Relaxed crystal structures

Tm6CoBi2 (P-62m), relaxed in r2SCAN:
{"group": "P-62m", "cell": {"a": 8.189, "c": 4.085}, "sites": [["Tm", "3f", 0.3901, 0, 0], ["Tm", "3g", 0.7664, 0, 0.5], ["Co", "1a", 0, 0, 0], ["Bi", "2d", "1/3", "2/3", 0.5]]}

Lu6WBi2 (P-62m), relaxed in r2SCAN:
{"group": "P-62m", "cell": {"a": 8.027, "c": 4.344}, "sites": [["Lu", "3f", 0.385, 0, 0], ["Lu", "3g", 0.7643, 0, 0.5], ["W", "1a", 0, 0, 0], ["Bi", "2d", "1/3", "2/3", 0.5]]}

Lu6TaBi2 (P-62m), relaxed in r2SCAN:
{"group": "P-62m", "cell": {"a": 8.029, "c": 4.426}, "sites": [["Lu", "3f", 0.3907, 0, 0], ["Lu", "3g", 0.7594, 0, 0.5], ["Ta", "1a", 0, 0, 0], ["Bi", "2d", "1/3", "2/3", 0.5]]}

Tb6FeBi2 (P-62m), relaxed in r2SCAN:
{"group": "P-62m", "cell": {"a": 8.376, "c": 4.203}, "sites": [["Tb", "3f", 0.3996, 0, 0], ["Tb", "3g", 0.7659, 0, 0.5], ["Fe", "1a", 0, 0, 0], ["Bi", "2d", "1/3", "2/3", 0.5]]}

Er6MnBi2 (P-62m), relaxed in r2SCAN:
{"group": "P-62m", "cell": {"a": 8.148, "c": 4.345}, "sites": [["Er", "3f", 0.3971, 0, 0], ["Er", "3g", 0.7641, 0, 0.5], ["Mn", "1a", 0, 0, 0], ["Bi", "2d", "1/3", "2/3", 0.5]]}

Ho6NiBi2 (P-62m), relaxed in r2SCAN:
{"group": "P-62m", "cell": {"a": 8.332, "c": 4.055}, "sites": [["Ho", "3f", 0.3983, 0, 0], ["Ho", "3g", 0.7664, 0, 0.5], ["Ni", "1a", 0, 0, 0], ["Bi", "2d", "1/3", "2/3", 0.5]]}

Ho3Er3MnBi2 (P-62m), relaxed in r2SCAN:
{"group": "P-62m", "cell": {"a": 8.177, "c": 4.35}, "sites": [["Ho", "3f", 0.2368, 0, 0], ["Er", "3g", 0.6024, 0, 0.5], ["Mn", "1b", 0, 0, 0.5], ["Bi", "2c", "1/3", "2/3", 0]]}

Tb6CoBi2 (P-62m), relaxed in r2SCAN:
{"group": "P-62m", "cell": {"a": 8.377, "c": 4.145}, "sites": [["Tb", "3f", 0.3971, 0, 0], ["Tb", "3g", 0.7654, 0, 0.5], ["Co", "1a", 0, 0, 0], ["Bi", "2d", "1/3", "2/3", 0.5]]}
